Crystal record: Li2AgTaO4 (P-6m2)

This crystal was modelled from Na2CuNbO4 (P-6m2; itself a randomly generated crystal) by replacing Na by Li, then replacing Cu by Ag, then replacing Nb by Ta.

How was it computed?
The geometry is from PBEsol (VASP, 520 eV cutoff) under symmetry constraints. Values from the machine-learned potential PET-MAD-S 1.6 follow a separate relaxation.

Computing times, on virtual CPUs of a shared server
Method | k-points | One run
PBEsol (VASP) | 12×12×4 | 1.9 min on 1 CPU
r2SCAN (VASP) | 12×12×4 | 7.2 min on 1 CPU
PET-MAD-S 1.6 | n/a | under 1 s on 1 CPU
One run is the wall time to compute the 8-atom cell from scratch, at fixed geometry with those k-points, plus any analysis of its bands, orbitals and charges, which differs between methods.

A machine-learned potential finds that this structure, once disturbed, distorts and gains at least 176 meV per atom. The density of states is a broadened average over interpolated bands, and can be 20% or more from the value at the Fermi level itself.

What does the calculation predict?
Property | Method and value
Formation energy (eV/atom) | PBEsol gives −1.657
Volume per atom (Å³) | PBEsol gives 12.78, PET-MAD-S 1.6 gives 13.00
Density of states at E_F (states/eV per atom) | PBEsol gives 0.19

It has no band gap in PBEsol, and the states at the Fermi level are mainly Ag d, O p and Ta d.

What is known of its stability?
At 0 K, PET-MAD-S 1.6 finds it unstable, with imaginary vibration at the zone centre (down to 95i cm⁻¹).

Where are the atoms?
The crystal is hexagonal (P-6m2). Its primitive cell in JSON:
{"lattice_angstrom": [[3.4961, 0.0, 0.0], [-1.7481, 3.0277, 0.0], [0.0, 0.0, 9.6594]], "species": ["O", "O", "O", "O", "Li", "Li", "Ag", "Ta"], "fractional": [[0.6667, 0.3333, 0.5], [0.0, 0.0, 0.8024], [0.3333, 0.6667, 0.0], [0.0, 0.0, 0.1976], [0.3333, 0.6667, 0.2545], [0.3333, 0.6667, 0.7455], [0.0, 0.0, 0.5], [0.0, 0.0, 0.0]]}